Relaxed surfaces of CoNi2Be3 (P-3m1)

Miller indices refer to the conventional cell with roughly a = 3.6 Å, c = 4.5 Å. A slab's termination, or an adsorbate's site, needn't be the most stable one. Unless it was free, the lattice is the bulk crystal's, which may come from another functional.

A (10-12) slab (18 Be, 6 Co and 12 Ni atoms), relaxed in r2SCAN:
36
Lattice="3.6464 0 0 0 7.7326 0 0 0 23.1702" pbc="T T F"
Be 0 3.883 7.047
Be 0 6.412 7.026
Be 0 1.299 7.056
Ni 1.823 2.583 7.071
Co 1.823 5.156 7.082
Ni 1.823 7.725 7.083
Co 0 2.579 8.843
Be 1.823 3.864 8.848
Ni 0 7.72 8.84
Be 1.823 1.294 8.866
Ni 0 5.157 8.871
Be 1.823 6.433 8.862
Be 0 1.277 10.64
Ni 1.823 2.578 10.682
Be 0 3.857 10.666
Ni 1.823 5.143 10.679
Be 0 6.45 10.681
Co 1.823 7.728 10.672
Ni 0 0 12.491
Be 1.823 1.286 12.504
Ni 0 2.565 12.489
Be 1.823 3.865 12.53
Co 0 5.148 12.498
Be 1.823 6.426 12.489
Be 0 1.279 14.323
Co 1.823 2.564 14.327
Be 0 3.849 14.304
Ni 1.823 5.155 14.33
Be 0 6.443 14.308
Ni 1.823 7.718 14.299
Be 1.823 1.26 16.123
Ni 0 2.56 16.099
Be 1.823 3.844 16.114
Ni 0 5.15 16.087
Be 1.823 6.464 16.144
Co 0 7.72 16.089

A (01-11) slab (15 Be, 5 Co and 10 Ni atoms), relaxed in r2SCAN with the first 12 atoms held:
30
Lattice="3.6464 0 0 -1.8232 5.4659 0 0 0 25.6398" pbc="T T F"
Be 1.823 0.004 10.883
Be 0 1.846 10.869
Be 1.823 3.627 10.897
Ni 0 0.014 12.165
Ni 1.823 1.817 12.178
Co 0 3.649 12.172
Be 1.823 3.67 13.446
Be 0 1.828 13.46
Be 0 5.452 13.475
Co 0 0.007 14.749
Ni 1.823 1.839 14.743
Ni 0 3.642 14.756
Co 0 0.001 7.089
Ni 1.823 1.812 7.076
Ni 0 3.655 7.071
Be 1.823 0.009 8.305
Be 0 1.818 8.312
Be 1.823 3.644 8.294
Co 1.823 1.826 9.602
Ni 0 3.653 9.602
Ni 1.823 5.46 9.612
Be 1.823 0.022 16.009
Be 0 1.81 16.041
Be 1.823 3.66 16.02
Co 1.823 1.838 17.355
Ni 0 3.67 17.359
Ni 1.823 5.455 17.365
Be 1.823 0.062 18.481
Be 0 1.83 18.465
Be 1.823 3.606 18.482

A (10-13) slab (48 Be, 16 Co and 32 Ni atoms), relaxed in r2SCAN:
96
Lattice="3.6464 0 0 0 20.9431 0 0 0 24.7833" pbc="T T F"
Be 0 1.034 7.205
Ni 1.823 2.294 7.31
Ni 0 12.745 7.34
Be 0 3.529 7.493
Be 1.823 14.021 7.546
Co 1.823 4.783 7.734
Co 0 15.236 7.756
Be 0 6.016 7.914
Be 1.823 16.482 7.909
Ni 1.823 7.295 8.186
Ni 0 17.76 8.18
Be 1.823 19.041 8.344
Be 0 8.575 8.39
Ni 1.823 9.849 8.583
Ni 0 20.268 8.59
Be 1.823 0.57 8.692
Be 0 11.095 8.832
Co 0 1.9 9.043
Co 1.823 12.356 8.992
Be 1.823 3.193 9.264
Be 0 13.635 9.267
Ni 0 4.449 9.504
Ni 1.823 14.931 9.524
Be 1.823 5.709 9.711
Be 0 16.188 9.719
Ni 0 6.979 9.926
Ni 1.823 17.449 9.92
Be 1.823 8.273 10.152
Be 0 18.721 10.171
Co 0 9.52 10.374
Co 1.823 19.983 10.364
Be 0 0.29 10.574
Be 1.823 10.791 10.565
Ni 1.823 1.567 10.796
Ni 0 12.051 10.839
Be 1.823 13.304 11.016
Be 0 2.844 11.055
Ni 1.823 4.115 11.274
Ni 0 14.586 11.273
Be 0 5.398 11.513
Be 1.823 15.879 11.52
Co 1.823 6.667 11.713
Co 0 17.137 11.727
Be 0 7.938 11.938
Be 1.823 18.399 11.917
Ni 1.823 9.211 12.176
Ni 0 19.672 12.179
Be 0 10.466 12.403
Be 1.823 20.937 12.381
Ni 0 1.249 12.608
Ni 1.823 11.731 12.605
Be 1.823 2.522 12.846
Be 0 13.004 12.866
Co 0 3.793 13.071
Co 1.823 14.266 13.056
Be 1.823 5.062 13.27
Be 0 15.524 13.263
Ni 0 6.345 13.51
Ni 1.823 16.817 13.51
Be 1.823 7.616 13.729
Be 0 18.099 13.767
Ni 1.823 19.352 13.944
Ni 0 8.893 13.987
Be 1.823 10.17 14.21
Be 0 20.612 14.218
Co 1.823 0.94 14.409
Co 0 11.42 14.419
Be 0 2.187 14.631
Be 1.823 12.682 14.612
Ni 1.823 3.481 14.857
Ni 0 13.954 14.863
Be 0 4.751 15.073
Be 1.823 15.215 15.064
Ni 1.823 6.011 15.279
Ni 0 16.472 15.259
Be 0 7.267 15.519
Be 1.823 17.768 15.516
Co 1.823 8.56 15.74
Co 0 19.047 15.791
Be 1.823 20.308 15.951
Be 0 9.89 16.091
Ni 0 0.611 16.201
Ni 1.823 11.136 16.193
Be 1.823 1.885 16.393
Be 0 12.362 16.439
Ni 0 3.165 16.598
Ni 1.823 13.643 16.604
Be 1.823 4.444 16.869
Be 0 14.921 16.874
Co 0 5.677 17.049
Co 1.823 16.167 17.028
Be 0 17.382 17.237
Be 1.823 6.931 17.29
Ni 1.823 18.658 17.443
Ni 0 8.166 17.473
Be 1.823 9.426 17.578
